Relaxed structures: Fd-3m ScNi2(110) on Pm-3m SrHg(110)

2 cells of ScNi2(110) on 3 of SrHg(110), with [001] along [1-11]; the film is strained by +0.0% and +0.0% in the plane and +0.1% along its normal. The learned potential PET-MAD placed the film on the substrate, for up to three pairs of terminations. DFT then relaxed up to 6 Å on each side of the interface, with the rest of the substrate held and the rest of the film rigid, and the same atoms of each slab alone.

The interface (15 Hg, 40 Ni, 20 Sc and 15 Sr atoms), relaxed in r2SCAN+rVV10:
90
Lattice="3.9486 5.5842 0 -7.8972 5.5842 0 0 0 38.4" pbc="T T F"
Sr -3.952 5.582 7.287
Sr -0.003 5.582 7.287
Sr 3.945 5.582 7.287
Hg -1.982 2.789 7.463
Hg 1.966 2.789 7.463
Hg -1.982 8.374 7.463
Sr 0 2.791 10.147
Hg -5.924 5.586 10.056
Hg -1.975 5.586 10.056
Hg 1.973 5.586 10.056
Sr -3.949 8.375 10.147
Sr 0 8.375 10.147
Sr 0 0 12.901
Hg -1.974 2.792 12.901
Hg 1.974 2.792 12.901
Sr -3.949 5.584 12.901
Sr 0 5.584 12.901
Hg -1.974 8.376 12.901
Sr -0.079 2.754 15.642
Hg -1.871 5.541 15.64
Hg 1.976 5.529 15.552
Hg -5.994 5.631 15.63
Sr -3.985 8.362 15.62
Sr -3.995 2.842 15.71
Hg 1.683 2.482 18.281
Sr -3.868 5.714 18.253
Hg -1.639 3.417 18.535
Sr 0.531 5.907 18.54
Sr -3.845 10.732 18.637
Hg -1.717 8.216 18.945
Ni -1.366 1.814 20.464
Ni -1.637 5.898 20.469
Ni -5.44 8.711 20.533
Ni -5.381 4.702 20.555
Sc -3.045 3.759 21.344
Sc 0.018 3.951 21.466
Ni 2.475 5.279 21.594
Sc -6.888 6.675 21.584
Ni 0.505 6.653 21.604
Sc -3.869 6.763 21.57
Ni -1.474 8.074 21.616
Ni -3.455 9.502 21.663
Ni -1.469 1.78 22.791
Ni -1.462 5.977 22.812
Ni -5.423 8.8 22.843
Ni -5.415 4.584 22.852
Ni 0.494 2.496 23.991
Ni -1.479 3.886 23.96
Ni -3.438 5.293 23.987
Sc 0.977 5.277 23.989
Ni -5.415 6.689 24.002
Sc -2.928 8.087 24.027
Sc 0.032 8.098 23.963
Sc -3.947 10.875 24.017
Ni -1.476 1.808 25.204
Ni -5.407 4.602 25.228
Ni -1.469 5.972 25.212
Ni -5.435 8.764 25.227
Sc -2.953 3.891 26.406
Sc 0.009 3.891 26.406
Ni 2.478 5.288 26.406
Sc -6.901 6.684 26.406
Sc -3.94 6.683 26.406
Ni 0.502 6.682 26.406
Ni -1.471 8.08 26.406
Ni -3.447 9.474 26.406
Ni -1.464 1.808 27.613
Ni -5.412 4.6 27.613
Ni -1.479 5.975 27.616
Ni -5.428 8.767 27.616
Sc 1.011 5.301 28.725
Sc -2.937 8.093 28.725
Sc 0.003 8.064 28.727
Sc -3.946 10.856 28.727
Ni 0.502 2.494 28.818
Ni -1.47 3.891 28.817
Ni -3.447 5.286 28.818
Ni -5.418 6.683 28.817
Ni -1.4 1.899 30.125
Ni -5.349 4.691 30.125
Ni -1.544 5.88 30.124
Ni -5.492 8.672 30.124
Ni 2.48 5.287 30.923
Ni 0.503 6.678 30.927
Ni -1.469 8.079 30.923
Ni -3.446 9.47 30.927
Sc -3.025 3.784 31.126
Sc 0.088 3.995 31.124
Sc -6.974 6.576 31.126
Sc -3.861 6.787 31.124

The strained slab of Fd-3m ScNi2(110) alone (40 Ni and 20 Sc atoms), relaxed in r2SCAN+rVV10:
60
Lattice="3.9486 5.5842 0 -7.8972 5.5842 0 0 0 24" pbc="T T F"
Ni -1.394 1.927 6.7
Ni -5.343 4.719 6.7
Ni -1.584 5.847 6.701
Ni -5.533 8.639 6.701
Sc -3.019 3.818 7.636
Sc 0.04 3.955 7.638
Sc -6.967 6.61 7.636
Sc -3.908 6.748 7.638
Ni 2.46 5.283 7.825
Ni 0.485 6.679 7.825
Ni -1.489 8.075 7.825
Ni -3.464 9.471 7.825
Ni -1.488 1.796 8.965
Ni -5.436 4.588 8.965
Ni -1.491 5.979 8.966
Ni -5.439 8.771 8.966
Ni 0.485 2.491 10.154
Ni -1.489 3.887 10.154
Ni -3.464 5.283 10.154
Sc 0.974 5.277 10.164
Ni -5.438 6.679 10.154
Sc -2.975 8.069 10.164
Sc -0.004 8.082 10.163
Sc -3.952 10.874 10.163
Ni -1.485 1.8 11.363
Ni -5.434 4.592 11.363
Ni -1.495 5.974 11.365
Ni -5.444 8.766 11.365
Sc -2.97 3.887 12.561
Sc -0.009 3.887 12.561
Ni 2.46 5.284 12.56
Sc -6.919 6.679 12.561
Sc -3.958 6.679 12.561
Ni 0.484 6.678 12.561
Ni -1.488 8.076 12.56
Ni -3.464 9.47 12.561
Ni -1.481 1.804 13.767
Ni -5.43 4.596 13.767
Ni -1.496 5.971 13.771
Ni -5.445 8.763 13.771
Sc 0.994 5.297 14.879
Sc -2.955 8.089 14.879
Sc -0.015 8.06 14.881
Sc -3.963 10.852 14.881
Ni 0.484 2.49 14.972
Ni -1.487 3.887 14.971
Ni -3.464 5.282 14.972
Ni -5.436 6.679 14.971
Ni -1.418 1.895 16.279
Ni -5.367 4.687 16.279
Ni -1.561 5.876 16.278
Ni -5.51 8.668 16.278
Ni 2.462 5.283 17.078
Ni 0.485 6.674 17.081
Ni -1.486 8.075 17.078
Ni -3.464 9.466 17.081
Sc -3.043 3.78 17.28
Sc 0.07 3.991 17.278
Sc -6.991 6.572 17.28
Sc -3.878 6.783 17.278

The interface (15 Hg, 40 Ni, 20 Sc and 15 Sr atoms), relaxed in r2SCAN+rVV10:
90
Lattice="3.9486 5.5842 0 -7.8972 5.5842 0 0 0 38.4" pbc="T T F"
Sr -3.952 5.582 6.903
Sr -0.003 5.582 6.903
Sr 3.945 5.582 6.903
Hg -1.982 2.789 7.079
Hg 1.966 2.789 7.079
Hg -1.982 8.374 7.079
Hg -5.924 5.586 9.671
Hg -1.975 5.586 9.671
Hg 1.973 5.586 9.671
Sr 0 2.791 9.763
Sr -3.949 8.375 9.763
Sr 0 8.375 9.763
Sr 0 0 12.516
Hg -1.974 2.792 12.516
Hg 1.974 2.792 12.516
Sr -3.949 5.584 12.516
Sr 0 5.584 12.516
Hg -1.974 8.376 12.516
Hg 2.103 5.483 15.112
Sr -3.994 2.844 15.157
Hg -2.027 5.57 15.189
Sr -0.055 2.756 15.349
Hg -6.002 5.537 15.318
Sr -3.995 8.281 15.446
Sr 0.188 5.894 17.603
Sr -3.853 5.114 18.148
Hg -2.086 8.168 18.169
Hg 1.853 2.829 18.259
Sr -7.812 5.576 18.328
Hg -1.514 2.802 18.491
Ni -4.003 7.512 19.808
Ni 0.111 4.444 19.855
Sc -1.65 6.379 20.834
Ni -0.104 2.267 20.914
Ni -2.073 3.778 20.933
Sc 1.429 6.616 20.921
Sc 2.344 3.672 20.989
Ni -6.004 6.518 20.967
Sc -2.429 9.325 20.977
Ni -4.02 5.178 21.076
Ni -0.101 0.163 22.004
Ni -4.028 3.009 22.051
Ni -0.088 4.391 22.139
Ni -4.044 7.251 22.136
Sc -1.558 2.33 23.321
Ni 1.885 5.123 23.305
Ni -0.082 6.506 23.272
Ni -2.057 7.904 23.289
Ni -4.021 9.309 23.336
Sc 1.37 2.312 23.36
Sc -5.509 5.137 23.365
Sc -2.536 5.119 23.363
Ni -0.093 0.238 24.499
Ni -4.034 3.006 24.504
Ni -0.079 4.429 24.524
Ni -4.021 7.218 24.521
Ni -0.081 2.325 25.724
Ni -2.057 3.72 25.724
Sc 2.386 3.721 25.724
Ni -4.029 5.117 25.724
Ni -6.006 6.512 25.724
Sc -1.563 6.513 25.724
Sc 1.398 6.513 25.725
Sc -2.55 9.305 25.725
Ni -0.068 4.439 26.884
Ni -4.017 7.231 26.884
Ni -0.08 0.234 26.951
Ni -4.029 3.027 26.951
Sc -1.565 2.316 28.107
Sc 1.398 2.318 28.083
Sc -5.514 5.108 28.107
Sc -2.55 5.111 28.083
Ni 1.897 5.119 28.134
Ni -0.079 6.518 28.132
Ni -2.052 7.911 28.134
Ni -4.028 9.31 28.132
Ni -0.075 4.427 29.25
Ni -4.024 7.219 29.25
Ni -0.144 0.14 29.455
Ni -4.092 2.932 29.455
Ni -0.073 2.324 30.344
Ni -2.056 3.723 30.346
Ni -4.021 5.116 30.344
Ni -6.005 6.515 30.346
Sc 2.306 3.602 30.595
Sc -1.642 6.394 30.595
Sc 1.442 6.566 30.555
Sc -2.507 9.359 30.555
Ni 0.011 4.539 31.502
Ni -3.937 7.331 31.502

The strained slab of Fd-3m ScNi2(110) alone (40 Ni and 20 Sc atoms), relaxed in r2SCAN+rVV10:
60
Lattice="3.9486 5.5842 0 -7.8972 5.5842 0 0 0 25.6" pbc="T T F"
Ni -0.005 4.521 6.993
Ni -3.953 7.314 6.993
Sc 2.303 3.596 7.962
Sc -1.646 6.389 7.962
Sc 1.434 6.555 7.972
Sc -2.515 9.348 7.97
Ni -0.078 2.318 8.171
Ni -2.059 3.718 8.171
Ni -4.026 5.11 8.171
Ni -6.008 6.51 8.17
Ni -0.136 0.149 9.074
Ni -4.085 2.941 9.074
Ni -0.08 4.418 9.244
Ni -4.028 7.21 9.244
Sc -1.569 2.311 10.424
Sc -5.518 5.103 10.423
Ni 1.896 5.112 10.384
Ni -0.084 6.512 10.384
Ni -2.052 7.904 10.384
Ni -4.033 9.304 10.384
Sc 1.391 2.309 10.465
Sc -2.558 5.101 10.465
Ni -0.087 0.22 11.587
Ni -4.035 3.012 11.587
Ni -0.07 4.431 11.612
Ni -4.019 7.223 11.612
Ni -0.079 2.321 12.811
Ni -2.056 3.716 12.812
Sc 2.387 3.717 12.812
Ni -4.028 5.114 12.811
Ni -6.004 6.508 12.812
Sc -1.562 6.51 12.812
Sc 1.4 6.509 12.812
Sc -2.549 9.301 12.812
Ni -0.078 0.231 14.038
Ni -4.027 3.023 14.038
Ni -0.067 4.435 13.971
Ni -4.015 7.227 13.971
Sc -1.564 2.312 15.194
Sc 1.399 2.315 15.17
Sc -5.512 5.104 15.194
Sc -2.549 5.107 15.17
Ni 1.898 5.115 15.221
Ni -0.078 6.515 15.219
Ni -2.05 7.908 15.221
Ni -4.026 9.307 15.219
Ni -0.074 4.424 16.338
Ni -4.022 7.216 16.338
Ni -0.142 0.136 16.542
Ni -4.091 2.928 16.542
Ni -0.072 2.32 17.431
Ni -2.055 3.719 17.433
Ni -4.02 5.112 17.431
Ni -6.003 6.511 17.433
Sc 1.443 6.563 17.642
Sc -2.506 9.355 17.642
Sc 2.307 3.598 17.683
Sc -1.641 6.39 17.683
Ni 0.013 4.535 18.589
Ni -3.936 7.327 18.589

The interface (15 Hg, 40 Ni, 20 Sc and 15 Sr atoms), relaxed in r2SCAN+rVV10:
90
Lattice="3.9486 5.5842 0 -7.8972 5.5842 0 0 0 38.4" pbc="T T F"
Sr -3.952 5.582 7.055
Sr -0.003 5.582 7.055
Sr 3.945 5.582 7.055
Hg -1.982 2.789 7.231
Hg 1.966 2.789 7.231
Hg -1.982 8.374 7.231
Hg -5.924 5.586 9.823
Hg -1.975 5.586 9.823
Hg 1.973 5.586 9.823
Sr 0 2.791 9.915
Sr -3.949 8.375 9.915
Sr 0 8.375 9.915
Sr 0 0 12.669
Hg -1.974 2.792 12.669
Hg 1.974 2.792 12.669
Sr -3.949 5.584 12.669
Sr 0 5.584 12.669
Hg -1.974 8.376 12.669
Sr -3.949 2.793 15.347
Hg -1.974 5.585 15.334
Hg -5.942 5.603 15.42
Hg 1.995 5.564 15.419
Sr -0.018 2.811 15.468
Sr -3.932 8.357 15.47
Sr -3.941 5.335 18.139
Sr 0 5.835 18.135
Sr -7.893 5.587 18.237
Hg -1.895 2.776 18.32
Hg 1.974 2.798 18.276
Hg -2.049 8.395 18.316
Ni -3.934 2.797 20.593
Ni -1.925 1.371 20.734
Ni -5.945 4.222 20.734
Sc 1.609 4.263 20.842
Sc -5.533 6.92 20.84
Sc -1.542 4.09 20.86
Sc -2.38 7.086 20.86
Ni -7.882 5.59 21.061
Ni -3.922 4.916 21.736
Ni -0.001 6.264 21.736
Ni -0.004 2.159 21.874
Ni -3.918 9.02 21.873
Ni 0.024 4.22 23.104
Ni -1.961 5.589 23.079
Ni -3.946 6.96 23.104
Ni -5.91 8.382 23.098
Sc -2.486 2.765 23.177
Sc -6.398 5.577 23.246
Sc 2.478 5.603 23.247
Sc -1.437 8.415 23.176
Ni 0.017 2.126 24.303
Ni -3.924 4.876 24.272
Ni 0.002 6.304 24.272
Ni -3.939 9.055 24.303
Ni -1.964 1.403 25.52
Ni -3.935 2.798 25.516
Ni -5.907 4.193 25.52
Sc -1.47 4.204 25.521
Ni -7.884 5.59 25.529
Sc -2.452 6.978 25.521
Sc 1.472 4.177 25.555
Sc -5.394 7.004 25.555
Ni 0.017 2.105 26.704
Ni -3.931 4.897 26.704
Ni 0.009 6.284 26.706
Ni -3.939 9.076 26.706
Sc -2.451 2.801 27.936
Ni 0.015 4.194 27.919
Sc -6.399 5.593 27.936
Ni -1.96 5.589 27.922
Sc 2.48 5.586 27.935
Ni -3.933 6.986 27.919
Ni -5.909 8.381 27.922
Sc -1.468 8.379 27.935
Ni 0.021 2.111 29.089
Ni -3.927 4.903 29.089
Ni 0.008 6.277 29.089
Ni -3.941 9.069 29.089
Ni -1.959 1.401 30.247
Ni -3.933 2.797 30.245
Ni -5.908 4.193 30.247
Ni -7.882 5.59 30.245
Sc -1.518 4.119 30.462
Sc 1.548 4.266 30.46
Sc -5.467 6.911 30.462
Sc -2.401 7.058 30.46
Ni 0.102 2.223 31.364
Ni -3.846 5.015 31.364
Ni -0.073 6.163 31.366
Ni -4.022 8.956 31.366

The strained slab of Fd-3m ScNi2(110) alone (40 Ni and 20 Sc atoms), relaxed in r2SCAN+rVV10:
60
Lattice="3.9486 5.5842 0 -7.8972 5.5842 0 0 0 24" pbc="T T F"
Sc -1.536 4.091 6.727
Sc 1.572 4.298 6.727
Sc -5.485 6.883 6.727
Sc -2.377 7.09 6.727
Ni -1.956 1.402 6.858
Ni -3.93 2.799 6.858
Ni -5.905 4.194 6.858
Ni -7.879 5.591 6.858
Ni 0.07 2.176 7.726
Ni -3.878 4.968 7.726
Ni -0.035 6.214 7.727
Ni -3.984 9.006 7.727
Ni 0.018 4.195 9.015
Ni -1.957 5.59 9.015
Ni -3.931 6.987 9.015
Ni -5.906 8.383 9.015
Sc -2.463 2.78 9.107
Sc -6.412 5.572 9.107
Sc 2.498 5.609 9.107
Sc -1.45 8.402 9.107
Ni 0.024 2.111 10.214
Ni -3.925 4.903 10.214
Ni 0.01 6.279 10.215
Ni -3.939 9.071 10.215
Ni -1.958 1.403 11.437
Ni -3.932 2.799 11.437
Ni -5.906 4.195 11.437
Sc -1.454 4.21 11.445
Sc 1.487 4.181 11.445
Ni -7.88 5.591 11.437
Sc -5.403 7.002 11.445
Sc -2.462 6.973 11.445
Ni 0.02 2.107 12.618
Ni -3.929 4.899 12.618
Ni 0.012 6.285 12.62
Ni -3.937 9.077 12.62
Sc -2.448 2.802 13.85
Ni 0.018 4.196 13.834
Sc -6.397 5.594 13.85
Ni -1.958 5.59 13.836
Sc 2.483 5.588 13.849
Ni -3.931 6.988 13.834
Ni -5.906 8.383 13.836
Sc -1.466 8.38 13.849
Ni 0.024 2.112 15.003
Ni -3.924 4.905 15.003
Ni 0.01 6.278 15.003
Ni -3.938 9.07 15.003
Ni -1.956 1.402 16.161
Ni -3.93 2.799 16.159
Ni -5.905 4.194 16.161
Ni -7.879 5.591 16.159
Sc -1.515 4.12 16.376
Sc 1.551 4.268 16.374
Sc -5.464 6.913 16.376
Sc -2.398 7.06 16.374
Ni 0.105 2.224 17.279
Ni -3.843 5.016 17.279
Ni -0.07 6.165 17.28
Ni -4.019 8.957 17.28
